Relaxed point defects in MgZnCd2Se4 (I-4)

Each is one defect in a periodic cell, named by the atoms that it adds and removes. Nearby atoms may have rearranged, and its site needn't be the most stable one. Unless it was free, the lattice is the bulk crystal's, which may come from another functional.

One Se vacancy (Cd12Mg6Se23Zn6, charge +2), relaxed in r2SCAN:
47
Lattice="2.9868 -8.9603 -5.9484 2.9868 8.9603 -5.9484 8.9603 -2.9868 5.9484" pbc="T T T"
Zn 5.957 -2.978 -8.964
Se 4.56 -4.346 -7.476
Se 7.48 -1.649 -7.513
Se 4.497 1.658 -7.513
Cd 5.61 -0.34 -6.342
Cd 5.941 -6.001 -5.935
Mg 8.955 -2.995 -5.896
Mg 2.989 2.983 -5.917
Se 10.33 -1.406 -4.453
Se 4.358 4.586 -4.49
Se 4.343 -7.452 -4.439
Se 7.603 -4.574 -4.433
Se 13.557 -4.515 -4.433
Se 4.335 -1.462 -4.412
Cd 5.984 -3.02 -3.053
Cd 5.976 -8.946 -3.025
Zn 3.023 -6.001 -3.011
Zn 8.998 -5.989 -2.977
Cd 11.921 -3.005 -3.018
Zn 2.95 0.021 -3.002
Zn 9.305 -0.38 -2.584
Cd 5.603 3.351 -2.607
Se 4.402 -4.577 -1.553
Se 10.4 -10.59 -1.535
Se 7.551 -7.399 -1.549
Se 10.401 -4.593 -1.515
Se 1.546 -1.359 -1.546
Se 7.481 -1.435 -1.501
Se 4.432 1.333 -1.526
Se 10.43 1.401 -1.501
Se 7.544 4.629 -1.49
Mg 6.3 -5.627 -0.347
Cd 9.036 -8.949 0
Mg 11.932 -6.006 -0.015
Cd 3.025 -2.91 -0.02
Mg 6.007 0.022 0.02
Cd 8.968 -3.024 0.078
Cd 8.942 2.969 0.051
Se 10.606 -7.528 1.533
Se 4.62 -1.516 1.511
Se 10.568 -1.52 1.528
Se 7.363 1.524 1.547
Se 7.329 -4.471 1.597
Cd 9.027 -5.998 2.967
Zn 5.948 -2.942 2.961
Cd 8.971 0.001 3.016
Mg 8.95 -3.001 5.918

One Se vacancy (Cd12Mg6Se23Zn6, charge -2), relaxed in r2SCAN:
47
Lattice="2.9868 -8.9603 -5.9484 2.9868 8.9603 -5.9484 8.9603 -2.9868 5.9484" pbc="T T T"
Mg 5.971 -0.022 -11.876
Zn 5.946 2.967 -8.86
Zn 5.983 -2.889 -8.819
Cd 8.91 -0.029 -8.847
Se 4.514 -4.359 -7.449
Se 4.5 1.591 -7.449
Se 7.303 -1.446 -7.274
Mg 8.95 -3.055 -6.084
Cd 11.942 -0.045 -5.955
Cd 5.999 -5.995 -5.94
Mg 2.975 -2.975 -5.92
Mg 3.015 3.052 -5.927
Cd 5.98 5.892 -5.887
Mg 9.016 2.728 -5.69
Cd 6.058 0.456 -5.423
Se 10.3 -1.53 -4.524
Se 4.346 -7.425 -4.409
Se 7.581 -4.514 -4.423
Se 13.528 -4.532 -4.421
Se 4.381 -1.517 -4.369
Se 4.35 4.551 -4.299
Zn 9.294 0.814 -3.871
Cd 6.03 2.453 -3.495
Zn 8.969 -5.979 -3.012
Cd 11.906 -2.95 -2.982
Zn 8.914 5.894 -2.953
Zn 3.016 -0.068 -2.936
Cd 11.901 2.991 -2.941
Cd 5.976 -3.022 -2.809
Se 7.387 4.407 -1.725
Se 7.545 -7.353 -1.555
Se 7.534 -1.268 -1.638
Se 10.421 -10.618 -1.545
Se 10.387 -4.599 -1.513
Se 1.551 -1.417 -1.474
Se 4.435 1.348 -1.505
Se 10.393 1.347 -1.528
Se 4.483 -4.761 -1.373
Cd 8.901 -2.862 -0.086
Cd 8.935 3.002 -0.077
Mg 5.988 -0.072 -0.028
Se 10.566 -7.521 1.546
Se 7.38 -4.382 1.5
Se 10.624 -1.57 1.522
Se 7.361 1.515 1.509
Se 4.578 -1.538 1.568
Cd 8.995 -0.026 2.949

One Mg vacancy (Cd12Mg5Se24Zn6, charge -2), relaxed in r2SCAN:
47
Lattice="2.9868 -8.9603 -5.9484 2.9868 8.9603 -5.9484 8.9603 -2.9868 5.9484" pbc="T T T"
Zn 5.893 -2.954 -8.975
Se 4.526 -4.386 -7.482
Se 7.429 -1.632 -7.484
Se 4.526 1.624 -7.481
Mg 8.969 -2.992 -5.956
Cd 5.978 -0.007 -5.978
Cd 5.883 -6.053 -5.874
Se 4.235 -7.517 -4.511
Se 13.685 -4.446 -4.504
Se 7.585 -4.544 -4.436
Se 4.362 -1.463 -4.439
Se 10.349 -1.462 -4.419
Se 7.588 1.446 -4.423
Se 4.365 4.532 -4.435
Cd 5.895 -8.891 -3.053
Zn 3.059 -6.024 -3.041
Zn 8.958 -5.988 -2.964
Cd 12.039 -3.065 -3.042
Cd 5.972 -3.004 -2.972
Zn 8.992 -0.001 -2.978
Cd 5.962 3.003 -2.958
Zn 2.934 -0.082 -2.934
Se 7.505 -7.363 -1.52
Se 4.424 -4.604 -1.516
Se 10.414 -4.596 -1.526
Se 7.513 -1.366 -1.524
Se 1.455 -1.256 -1.453
Se 4.421 1.372 -1.531
Se 10.413 1.393 -1.529
Se 7.529 4.593 -1.518
Se 10.48 -10.701 -1.44
Cd 9.028 -9.04 -0.078
Cd 2.916 -2.905 -0.084
Mg 5.985 -5.966 0.002
Mg 11.943 -6.013 -0.009
Cd 8.962 -2.991 0.029
Mg 5.953 0.011 0.006
Mg 11.945 0.003 -0.005
Cd 9.041 3.049 0.091
Se 10.557 -7.521 1.524
Se 7.334 -4.434 1.539
Se 4.579 -1.534 1.516
Se 10.582 -1.532 1.532
Se 7.356 1.535 1.528
Cd 9.049 -5.903 3.031
Zn 6.002 -2.896 3.019
Cd 8.877 -0.086 3.06

One Mg vacancy (Cd12Mg5Se24Zn6, charge -1, atomic moments summing to 0.7 μB), relaxed in r2SCAN:
47
Lattice="2.9868 -8.9603 -5.9484 2.9868 8.9603 -5.9484 8.9603 -2.9868 5.9484" pbc="T T T"
Zn 5.89 -2.938 -8.958
Se 4.532 -4.376 -7.476
Se 7.423 -1.625 -7.48
Se 4.526 1.614 -7.485
Cd 11.999 -0.068 -5.962
Cd 5.97 -0.006 -5.968
Cd 5.894 -6.05 -5.875
Mg 8.96 -2.994 -5.95
Mg 8.959 2.983 -5.945
Se 4.226 -7.511 -4.527
Se 13.694 -4.438 -4.528
Se 7.589 -4.557 -4.428
Se 4.355 -1.461 -4.424
Se 10.349 -1.474 -4.412
Se 7.585 1.44 -4.423
Se 4.351 4.542 -4.426
Cd 5.876 -8.885 -3.042
Zn 3.056 -6.037 -3.017
Zn 8.967 -5.991 -2.952
Cd 12.044 -3.078 -3.041
Cd 5.984 -3.001 -2.976
Zn 2.944 -0.042 -2.954
Zn 8.99 -0.001 -2.977
Cd 5.962 2.997 -2.964
Se 10.465 -10.668 -1.49
Se 7.513 -7.38 -1.519
Se 4.416 -4.589 -1.519
Se 10.42 -4.599 -1.527
Se 7.515 -1.366 -1.527
Se 1.469 -1.277 -1.494
Se 4.422 1.376 -1.527
Se 10.405 1.394 -1.527
Se 7.519 4.587 -1.514
Mg 11.944 -6.003 -0.006
Cd 8.968 -2.987 0.007
Cd 2.925 -2.918 -0.027
Mg 5.965 0.01 0.002
Mg 11.953 0.009 -0.018
Cd 9.035 3.047 0.094
Se 10.573 -7.523 1.539
Se 7.336 -4.434 1.516
Se 4.586 -1.523 1.539
Se 10.586 -1.528 1.513
Se 7.359 1.533 1.536
Cd 9.001 -5.924 3.011
Zn 5.991 -2.956 3.007
Cd 8.932 -0.058 3.026

One interstitial Se atom (Cd12Mg6Se25Zn6, charge -2), loosely relaxed in r2SCAN:
49
Lattice="2.9868 -8.9603 -5.9484 2.9868 8.9603 -5.9484 8.9603 -2.9868 5.9484" pbc="T T T"
Zn 5.998 -2.986 -8.971
Zn 5.888 2.934 -8.92
Se 4.583 -4.38 -7.519
Se 7.429 -1.586 -7.519
Se 4.397 1.634 -7.475
Cd 5.97 -6.103 -6.03
Mg 8.937 -3.005 -5.982
Cd 5.93 0.037 -5.992
Mg 8.895 3.054 -5.852
Cd 6.007 5.915 -5.842
Se 4.349 -1.536 -4.569
Se 13.533 -4.569 -4.471
Se 7.472 -4.523 -4.538
Se 10.304 -1.454 -4.473
Se 4.326 -7.462 -4.431
Se 7.516 1.466 -4.425
Se 4.305 4.457 -4.45
Se 10.059 -7.088 -4.025
Cd 5.797 -3.129 -3.132
Cd 6.034 -8.945 -3.008
Cd 11.907 -3.022 -3.027
Zn 8.921 0.006 -2.94
Cd 5.896 2.954 -2.93
Zn 8.961 5.955 -2.944
Zn 8.682 -5.702 -2.771
Zn 3.33 -0.207 -2.768
Se 10.604 1.594 -1.935
Se 7.327 -1.551 -1.821
Se 10.43 -10.578 -1.529
Se 4.354 -4.671 -1.524
Se 1.642 -1.44 -1.454
Se 7.518 4.557 -1.516
Se 7.384 -7.304 -1.402
Se 10.316 -4.431 -1.431
Se 4.667 1.25 -1.323
Mg 11.924 -5.973 -0.182
Cd 8.946 -8.96 -0.026
Mg 11.634 0 -0.003
Cd 8.9 2.796 0.032
Mg 11.954 5.915 -0.038
Cd 9.077 -2.659 0.115
Mg 6.404 0.017 0.159
Se 9.022 0.067 0.28
Se 10.673 -7.534 1.385
Se 7.37 -4.271 1.425
Se 4.689 -1.513 1.519
Se 11 -1.76 1.883
Cd 9.155 -5.78 2.701
Cd 9 -0.005 2.91

One interstitial Se atom (Cd12Mg6Se25Zn6, charge -1, atomic moments summing to 0.7 μB), relaxed in r2SCAN:
49
Lattice="2.9868 -8.9603 -5.9484 2.9868 8.9603 -5.9484 8.9603 -2.9868 5.9484" pbc="T T T"
Zn 5.956 -2.977 -8.968
Se 4.498 1.672 -7.591
Se 7.414 -1.582 -7.539
Se 4.555 -4.285 -7.416
Cd 5.976 -6.046 -6.017
Mg 8.948 -2.982 -6.031
Cd 5.905 0.039 -6.024
Cd 11.891 0.051 -5.918
Mg 8.899 3.034 -5.891
Cd 5.958 5.958 -5.879
Se 4.356 -7.437 -4.47
Se 13.508 -4.569 -4.471
Se 7.501 -4.477 -4.542
Se 10.288 -1.451 -4.477
Se 7.514 1.462 -4.459
Se 4.503 -1.569 -4.434
Se 4.294 4.48 -4.441
Se 10.017 -7.109 -4.281
Cd 6.004 -8.945 -3.018
Zn 2.983 -5.973 -3.045
Cd 5.94 -3.129 -2.978
Cd 11.907 -2.995 -3.013
Zn 8.934 0.026 -3.037
Cd 5.915 2.97 -2.96
Zn 8.701 -5.745 -2.866
Zn 8.909 5.954 -2.95
Zn 3.243 -0.136 -2.777
Cd 11.616 -8.621 -2.663
Se 10.489 1.495 -1.803
Se 7.448 -1.426 -1.726
Se 10.336 -10.582 -1.461
Se 7.411 -7.298 -1.469
Se 4.366 -4.629 -1.504
Se 10.316 -4.532 -1.542
Se 1.571 -1.377 -1.49
Se 7.523 4.538 -1.513
Se 4.596 1.293 -1.384
Mg 11.789 0.008 -0.062
Mg 11.933 -5.842 -0.045
Cd 8.955 -2.814 0.031
Cd 8.959 2.759 0.022
Mg 11.92 5.945 -0.004
Mg 6.32 -0.048 0.12
Se 9.307 -0.188 0.878
Se 11.356 -2.229 1.16
Se 10.63 -7.471 1.427
Se 7.337 -4.33 1.475
Se 4.655 -1.524 1.508
Cd 9.052 -5.847 2.809

One interstitial Mg atom (Cd12Mg7Se24Zn6, charge +2), relaxed in r2SCAN:
49
Lattice="2.9868 -8.9603 -5.9484 2.9868 8.9603 -5.9484 8.9603 -2.9868 5.9484" pbc="T T T"
Zn 6.107 -2.988 -8.912
Se 4.493 -4.36 -7.475
Se 7.426 -1.588 -7.467
Se 4.568 1.648 -7.426
Mg 8.951 -2.989 -5.975
Mg 8.947 2.984 -5.958
Cd 5.985 0 -5.921
Mg 2.996 3.008 -5.946
Cd 6.014 -6.09 -5.848
Mg 2.99 -2.985 -5.776
Se 10.295 -1.42 -4.477
Se 4.311 -7.445 -4.409
Se 7.566 -4.503 -4.446
Se 13.493 -4.546 -4.41
Se 4.391 -1.431 -4.381
Se 7.586 1.461 -4.43
Se 4.366 4.544 -4.445
Cd 5.978 -8.969 -2.998
Zn 8.824 -5.951 -2.968
Mg 11.945 -5.976 -3.031
Cd 11.934 -2.745 -2.96
Zn 8.943 0.013 -3.018
Cd 5.962 2.983 -3.015
Zn 3.003 -5.956 -2.948
Cd 5.967 -2.994 -2.935
Zn 3.004 -0.027 -2.935
Se 10.441 1.327 -1.579
Se 7.471 4.639 -1.592
Se 10.35 -10.625 -1.502
Se 7.493 -7.35 -1.533
Se 4.436 -4.597 -1.516
Se 10.443 -4.599 -1.533
Se 1.538 -1.371 -1.51
Se 7.542 -1.368 -1.545
Se 4.441 1.392 -1.53
Cd 8.959 2.989 -0.274
Mg 5.971 -0.024 -0.063
Cd 8.955 -8.933 -0.012
Cd 3.018 -2.966 0.001
Cd 8.885 -2.91 0.085
Se 7.353 -4.461 1.517
Se 10.638 -1.577 1.507
Se 4.63 -1.506 1.506
Se 7.401 1.56 1.533
Se 10.562 -7.547 1.55
Zn 5.966 -2.998 2.914
Cd 8.984 -5.965 2.975
Cd 8.973 -0.228 2.994
Mg 8.969 -2.979 5.917

Se in place of one Mg atom (Cd12Mg5Se25Zn6, charge -2), loosely relaxed in r2SCAN:
48
Lattice="2.9868 -8.9603 -5.9484 2.9868 8.9603 -5.9484 8.9603 -2.9868 5.9484" pbc="T T T"
Zn 5.984 -2.947 -8.973
Se 7.51 -1.639 -7.472
Se 4.566 1.588 -7.465
Se 4.679 -4.275 -7.383
Cd 5.738 5.931 -6.159
Mg 9.036 -3.017 -5.96
Cd 6.008 -0.061 -5.968
Mg 8.941 2.902 -5.981
Mg 3.032 -3.009 -5.893
Mg 2.987 2.908 -5.933
Cd 5.985 -6.016 -5.825
Se 13.744 -4.472 -4.502
Se 4.406 -7.484 -4.375
Se 7.681 -4.533 -4.376
Se 4.415 -1.469 -4.372
Se 10.404 -1.502 -4.393
Se 7.609 1.372 -4.405
Se 4.36 4.44 -4.416
Zn 8.701 5.656 -3.193
Cd 6.069 -8.976 -2.991
Zn 3.087 -6.017 -3
Cd 12.099 -3.113 -3.023
Zn 9.017 -0.057 -2.951
Cd 5.907 2.848 -2.957
Zn 9.045 -6.004 -2.921
Cd 6.025 -3.031 -2.929
Zn 2.961 -0.134 -2.867
Cd 11.99 3.044 -2.837
Se 7.567 -7.349 -1.478
Se 4.45 -4.62 -1.498
Se 10.473 -4.594 -1.469
Se 7.543 -1.39 -1.469
Se 10.429 1.328 -1.493
Se 7.471 4.418 -1.508
Se 1.385 -1.234 -1.433
Se 4.435 1.292 -1.433
Se 11.316 -10.463 -0.595
Cd 9.107 -8.981 0.115
Cd 8.968 -3.02 0.074
Mg 6.013 -0.043 0.128
Cd 9.087 3.002 0.129
Se 4.413 -1.665 1.321
Se 7.341 -4.577 1.479
Se 10.605 -1.591 1.59
Se 7.462 1.532 1.593
Se 10.617 -7.425 1.66
Cd 9.12 -0.049 3.198
Se 6.589 -1.299 3.605

Se in place of one Mg atom (Cd12Mg5Se25Zn6, charge +1, atomic moments summing to 0.6 μB), relaxed in r2SCAN:
48
Lattice="2.9868 -8.9603 -5.9484 2.9868 8.9603 -5.9484 8.9603 -2.9868 5.9484" pbc="T T T"
Zn 6.019 -3.042 -8.88
Zn 5.854 3.053 -8.876
Cd 9.026 -0.046 -8.85
Se 4.494 -4.355 -7.484
Se 7.409 -1.615 -7.467
Se 4.513 1.614 -7.45
Cd 5.991 -5.939 -6.014
Mg 8.957 2.964 -5.964
Mg 8.941 -3 -5.945
Cd 5.971 -0.007 -5.927
Se 3.286 8.68 -5.633
Se 10.303 -1.426 -4.455
Se 7.562 -4.534 -4.427
Se 4.345 -1.451 -4.422
Se 7.578 1.455 -4.43
Se 4.362 4.537 -4.44
Se 4.405 -7.362 -4.321
Se 13.483 -4.576 -4.32
Cd 11.858 2.955 -3.057
Zn 8.948 -5.971 -2.994
Cd 5.974 -2.973 -2.973
Zn 8.939 0.004 -2.994
Zn 3.01 0.072 -3.041
Cd 5.974 2.992 -2.983
Cd 11.85 -2.891 -2.921
Se 10.41 -10.587 -1.563
Se 4.445 -4.633 -1.56
Se 1.61 -1.464 -1.643
Se 7.541 -7.343 -1.518
Se 10.395 -4.604 -1.541
Se 7.511 -1.363 -1.537
Se 4.431 1.373 -1.535
Se 10.401 1.364 -1.54
Se 7.495 4.633 -1.549
Cd 8.913 2.977 -0.088
Cd 8.982 -8.998 -0.026
Mg 11.938 -5.954 -0.011
Cd 3.041 -3.026 0.003
Cd 8.95 -2.987 -0.02
Mg 5.989 0.015 -0.014
Mg 11.933 0.016 0.003
Se 10.558 -7.502 1.494
Se 7.315 -4.418 1.489
Se 4.602 -1.518 1.499
Se 10.556 -1.526 1.499
Se 7.351 1.564 1.512
Zn 5.963 -2.972 2.949
Cd 8.943 -0.006 2.958

Se in place of one Mg atom (Cd12Mg5Se25Zn6, charge -1, atomic moments summing to 0.6 μB), loosely relaxed in r2SCAN:
48
Lattice="2.9868 -8.9603 -5.9484 2.9868 8.9603 -5.9484 8.9603 -2.9868 5.9484" pbc="T T T"
Zn 5.945 -2.967 -8.942
Cd 8.982 -0.043 -8.893
Zn 6.021 2.91 -8.945
Se 4.556 1.574 -7.471
Se 4.622 -4.321 -7.383
Se 7.466 -1.661 -7.445
Mg 3.015 2.956 -5.971
Cd 5.822 5.951 -6.014
Cd 6.012 -6.004 -5.856
Mg 2.991 -3.026 -5.912
Mg 8.995 -3.022 -5.928
Cd 6.008 -0.037 -5.95
Mg 8.901 2.997 -5.939
Cd 11.77 0.068 -5.827
Se 13.72 -4.489 -4.468
Se 4.433 -7.465 -4.379
Se 7.659 -4.547 -4.37
Se 4.412 -1.503 -4.414
Se 7.607 1.406 -4.4
Se 4.352 4.463 -4.392
Se 10.342 -1.534 -4.329
Zn 8.744 5.833 -3.072
Zn 9.045 -6.022 -2.956
Cd 12.074 -3.138 -2.989
Zn 3.021 -0.097 -2.956
Cd 6.001 -3.042 -2.934
Zn 8.973 -0.043 -2.928
Cd 5.948 2.909 -2.944
Cd 11.97 2.981 -2.942
Se 9.807 -10.19 -1.973
Se 7.459 -7.281 -1.52
Se 4.39 -4.608 -1.519
Se 10.431 -4.623 -1.476
Se 7.503 -1.388 -1.479
Se 1.498 -1.338 -1.546
Se 4.433 1.319 -1.479
Se 10.417 1.353 -1.511
Se 7.497 4.494 -1.483
Se 11.789 -10.927 -0.746
Cd 8.953 -3.009 0.03
Mg 5.998 -0.001 0.075
Cd 9.075 3.011 0.126
Se 4.488 -1.587 1.423
Se 10.569 -7.564 1.537
Se 7.318 -4.466 1.537
Se 10.648 -1.603 1.5
Se 7.45 1.506 1.57
Cd 9.193 -0.058 3.081

Mg in place of one Se atom (Cd12Mg7Se23Zn6, charge +2), relaxed in r2SCAN:
48
Lattice="2.9868 -8.9603 -5.9484 2.9868 8.9603 -5.9484 8.9603 -2.9868 5.9484" pbc="T T T"
Zn 6.016 -2.843 -8.857
Cd 8.909 -0.017 -8.93
Se 4.489 1.723 -7.55
Se 4.602 -4.335 -7.501
Se 7.323 -1.383 -7.325
Mg 8.913 -2.988 -6.11
Mg 3.071 -2.94 -6.027
Mg 3.026 3.114 -5.955
Cd 5.994 -5.923 -5.942
Cd 6.202 0.683 -5.841
Se 4.392 -7.416 -4.491
Se 7.679 -4.542 -4.469
Se 13.586 -4.535 -4.483
Se 10.362 -1.485 -4.535
Se 4.47 -1.365 -4.441
Se 4.373 4.636 -4.411
Cd 6.148 2.874 -3.557
Zn 2.989 -5.983 -3.086
Cd 5.94 -3.186 -3.071
Mg 6.134 0.054 -3.105
Zn 9.007 -5.978 -2.962
Cd 12.023 -3.001 -3.033
Zn 2.94 0 -2.978
Zn 8.904 5.978 -2.944
Zn 9.413 -0.39 -2.676
Se 7.398 4.496 -1.719
Se 10.393 -10.571 -1.563
Se 7.531 -7.367 -1.565
Se 1.512 -1.352 -1.573
Se 4.536 1.375 -1.593
Se 4.36 -4.61 -1.533
Se 10.442 -4.553 -1.547
Se 7.496 -1.401 -1.528
Se 10.396 1.435 -1.547
Mg 6.174 -5.751 -0.242
Cd 9.036 -8.915 -0.024
Cd 2.966 -2.9 -0.02
Cd 8.879 3.082 -0.047
Cd 9.094 -3.092 0.155
Mg 5.967 0.058 0.154
Se 10.65 -7.447 1.448
Se 7.321 -4.435 1.548
Se 4.584 -1.528 1.54
Se 10.634 -1.474 1.502
Se 7.415 1.574 1.555
Cd 9.014 -5.997 2.912
Cd 8.998 0.005 3
Mg 8.948 -2.962 5.905

Mg in place of one Se atom (Cd12Mg7Se23Zn6, charge +4), relaxed in r2SCAN:
48
Lattice="2.9868 -8.9603 -5.9484 2.9868 8.9603 -5.9484 8.9603 -2.9868 5.9484" pbc="T T T"
Zn 6.006 -2.943 -9.063
Se 4.625 -4.311 -7.554
Se 7.534 -1.666 -7.582
Se 4.496 1.713 -7.593
Cd 5.601 -0.347 -6.618
Mg 3.026 3.021 -5.973
Cd 5.875 -5.848 -5.867
Mg 9.007 -2.924 -5.918
Se 4.39 4.617 -4.567
Se 4.404 -7.45 -4.478
Se 7.707 -4.58 -4.494
Se 4.422 -1.401 -4.461
Se 10.341 -1.31 -4.498
Se 13.595 -4.452 -4.449
Zn 3.06 -5.997 -3.085
Cd 5.998 -3.25 -3.084
Cd 11.926 -2.927 -3.114
Cd 6.03 -8.915 -3.027
Zn 9.03 -5.992 -2.96
Mg 5.934 -0.065 -3.017
Zn 2.81 0.081 -3.017
Zn 9.441 -0.322 -2.576
Cd 5.626 3.588 -2.601
Se 7.588 -7.372 -1.559
Se 10.441 -4.521 -1.575
Se 1.57 -1.354 -1.573
Se 7.488 -1.371 -1.573
Se 4.515 1.391 -1.589
Se 10.441 -10.546 -1.533
Se 4.403 -4.615 -1.548
Se 10.47 1.478 -1.497
Se 7.612 4.694 -1.464
Mg 6.314 -5.645 -0.333
Mg 11.935 -6.022 -0.16
Cd 3.077 -2.877 -0.058
Cd 9.102 -8.886 -0.014
Cd 8.992 3.03 0.06
Cd 9.082 -3.153 0.177
Mg 6.048 0.065 0.177
Se 10.687 -7.458 1.496
Se 4.641 -1.514 1.513
Se 10.568 -1.452 1.464
Se 7.321 -4.443 1.595
Se 7.441 1.587 1.568
Cd 9.051 -5.981 2.915
Zn 5.994 -2.883 2.982
Cd 8.986 0.016 3.022
Mg 8.984 -2.974 5.882

Mg in place of one Se atom (Cd12Mg7Se23Zn6, charge -2), relaxed in r2SCAN:
48
Lattice="2.9868 -8.9603 -5.9484 2.9868 8.9603 -5.9484 8.9603 -2.9868 5.9484" pbc="T T T"
Zn 6.028 -3.107 -8.994
Cd 8.92 -0.035 -8.9
Zn 5.845 3.07 -8.932
Se 7.362 -1.705 -7.555
Se 4.36 1.627 -7.639
Se 4.499 -4.331 -7.464
Cd 6.582 0.728 -6.415
Mg 8.92 -2.98 -6.003
Cd 5.894 -5.947 -5.86
Mg 14.923 -2.985 -5.945
Mg 3.112 -2.823 -5.909
Cd 11.865 0.042 -5.933
Mg 3.061 2.93 -5.885
Cd 5.925 5.898 -5.893
Mg 8.77 2.498 -5.711
Se 4.264 -7.403 -4.371
Se 13.594 -4.558 -4.425
Se 7.554 -4.483 -4.39
Se 10.239 -1.448 -4.442
Se 4.585 -1.311 -4.382
Se 4.463 4.364 -4.331
Mg 7.049 0.181 -3.765
Zn 9.67 1.078 -3.682
Cd 11.849 -3.04 -3.106
Cd 6.352 2.682 -3.052
Zn 8.958 -5.976 -3.009
Zn 3.066 -0.012 -2.928
Cd 5.856 -3.096 -2.803
Se 7.5 -7.325 -1.599
Se 7.431 -1.316 -1.591
Se 10.404 -10.54 -1.5
Se 10.396 -4.596 -1.509
Se 1.565 -1.37 -1.497
Se 7.525 4.647 -1.513
Se 4.393 -4.763 -1.392
Se 4.33 1.434 -1.415
Se 10.551 1.436 -1.371
Cd 8.881 -2.962 -0.039
Mg 5.902 0.007 -0.016
Cd 8.961 3.031 -0.03
Se 7.239 -4.43 1.448
Se 10.579 -7.376 1.465
Se 10.561 -1.596 1.537
Se 4.577 -1.546 1.524
Se 7.355 1.536 1.495
Cd 8.919 -5.865 2.962
Zn 5.984 -2.968 2.983
Cd 8.97 0.004 2.974

Mg in place of one Se atom (Cd12Mg7Se23Zn6, charge +3, atomic moments summing to 0.3 μB), relaxed in r2SCAN:
48
Lattice="2.9868 -8.9603 -5.9484 2.9868 8.9603 -5.9484 8.9603 -2.9868 5.9484" pbc="T T T"
Zn 5.98 -2.925 -8.974
Se 4.505 1.704 -7.574
Se 4.596 -4.325 -7.519
Se 7.479 -1.603 -7.521
Cd 5.865 -0.037 -6.269
Mg 8.983 -2.96 -5.967
Mg 3.022 3.028 -5.969
Cd 5.937 -5.886 -5.908
Se 4.401 -7.431 -4.478
Se 7.677 -4.553 -4.466
Se 13.589 -4.487 -4.457
Se 10.367 -1.387 -4.507
Se 4.356 4.625 -4.512
Se 4.425 -1.414 -4.416
Mg 6.14 0.183 -3.231
Zn 3.027 -5.983 -3.089
Cd 11.966 -2.968 -3.061
Cd 6.006 -8.932 -3.023
Zn 9.012 -5.981 -2.964
Cd 5.981 -3.183 -3.04
Zn 2.87 0.019 -3.014
Cd 5.791 3.333 -2.831
Zn 9.378 -0.304 -2.673
Se 7.565 -7.371 -1.556
Se 10.425 -4.534 -1.561
Se 1.545 -1.356 -1.56
Se 7.469 -1.347 -1.585
Se 4.489 1.349 -1.573
Se 10.433 -10.556 -1.544
Se 4.388 -4.621 -1.542
Se 10.449 1.449 -1.527
Se 7.58 4.639 -1.521
Mg 6.229 -5.721 -0.271
Mg 11.973 -5.959 -0.112
Cd 9.079 -8.9 -0.02
Cd 3.033 -2.903 -0.044
Cd 8.973 3.01 0.04
Cd 9.037 -3.07 0.105
Mg 6.011 0.042 0.131
Se 10.665 -7.449 1.476
Se 4.622 -1.53 1.515
Se 10.59 -1.48 1.483
Se 7.332 -4.435 1.558
Se 7.406 1.567 1.556
Cd 9.036 -5.976 2.914
Zn 5.991 -2.915 2.972
Cd 8.991 0.015 3.006
Mg 8.971 -2.97 5.904

Mg in place of one Se atom (Cd12Mg7Se23Zn6, charge +1, atomic moments summing to 0.5 μB), relaxed in r2SCAN:
48
Lattice="2.9868 -8.9603 -5.9484 2.9868 8.9603 -5.9484 8.9603 -2.9868 5.9484" pbc="T T T"
Zn 6.046 -2.947 -8.93
Se 4.515 1.682 -7.559
Se 4.583 -4.333 -7.505
Se 7.381 -1.493 -7.442
Mg 8.936 -2.994 -6.079
Cd 6.017 -5.943 -5.995
Mg 3.031 -2.96 -6.016
Cd 6.185 0.407 -5.937
Mg 3.076 3.078 -5.943
Mg 8.893 3.085 -5.895
Se 4.401 -7.382 -4.478
Se 13.599 -4.555 -4.475
Se 7.657 -4.542 -4.471
Se 10.359 -1.472 -4.513
Se 4.367 -1.417 -4.403
Se 4.45 4.534 -4.386
Cd 6.688 3 -3.905
Mg 6.124 0.15 -3.205
Zn 2.988 -5.942 -3.061
Cd 5.929 -3.167 -3.074
Cd 5.972 -8.942 -2.987
Cd 12.022 -3.013 -3.039
Zn 8.935 -5.973 -2.919
Zn 2.925 0.018 -2.925
Zn 8.938 5.999 -2.908
Zn 9.384 -0.341 -2.684
Se 7.44 4.542 -1.656
Se 10.427 -4.556 -1.555
Se 7.465 -1.358 -1.568
Se 4.552 1.398 -1.633
Se 10.405 -10.526 -1.531
Se 7.429 -7.286 -1.467
Se 4.379 -4.586 -1.537
Se 1.493 -1.341 -1.529
Se 10.417 1.43 -1.506
Mg 11.93 -11.898 -0.007
Cd 8.985 -8.879 -0.036
Cd 2.951 -2.921 -0.003
Cd 8.863 3.074 -0.017
Cd 9.072 -3.058 0.118
Mg 5.929 0.071 0.109
Se 10.603 -7.445 1.468
Se 7.341 -4.381 1.543
Se 4.602 -1.528 1.54
Se 10.628 -1.476 1.501
Se 7.352 1.577 1.576
Cd 8.983 -5.952 2.928
Cd 8.99 0.018 2.977
